Relaxed crystal structures

GeTe (Pnma), relaxed in r2SCAN+rVV10:
{"group": "Pnma", "cell": {"a": 8.568, "b": 4.19, "c": 5.96}, "sites": [["Ge", "4c", 0.1534, 0.25, 0.2603], ["Te", "4c", 0.1243, 0.25, 0.7487]]}

SbAs (Pnma), relaxed in r2SCAN+rVV10:
{"group": "Pnma", "cell": {"a": 11.591, "b": 3.982, "c": 4.729}, "sites": [["Sb", "4c", 0.1332, 0.25, 0.1226], ["As", "4c", 0.3581, 0.25, 1.0018]]}

SbP (Pnma), relaxed in r2SCAN+rVV10:
{"group": "Pnma", "cell": {"a": 11.313, "b": 3.848, "c": 4.604}, "sites": [["Sb", "4c", 0.1325, 0.25, 0.1389], ["P", "4c", 0.3537, 0.25, 0.009]]}

SbAs (Pnma), relaxed in r2SCAN+rVV10:
{"group": "Pnma", "cell": {"a": 8.555, "b": 3.987, "c": 6.217}, "sites": [["Sb", "4c", 0.1384, 0.25, 0.6802], ["As", "4c", 0.1557, 0.25, 0.1123]]}

BiAs (Pnma), relaxed in r2SCAN+rVV10:
{"group": "Pnma", "cell": {"a": 12.025, "b": 4.189, "c": 4.357}, "sites": [["Bi", "4c", 0.1314, 0.25, 0.2836], ["As", "4c", 0.3721, 0.25, 0.2181]]}

BiAs (Pnma), relaxed in r2SCAN:
{"group": "Pnma", "cell": {"a": 8.787, "b": 4.152, "c": 6.377}, "sites": [["Bi", "4c", 0.1362, 0.25, 0.6984], ["As", "4c", 0.1559, 0.25, 0.1334]]}

BiAs (Pnma), relaxed in r2SCAN:
{"group": "Pnma", "cell": {"a": 12.043, "b": 4.16, "c": 4.737}, "sites": [["Bi", "4c", 0.134, 0.25, 0.1539], ["As", "4c", 0.3603, 0.25, 0.0451]]}
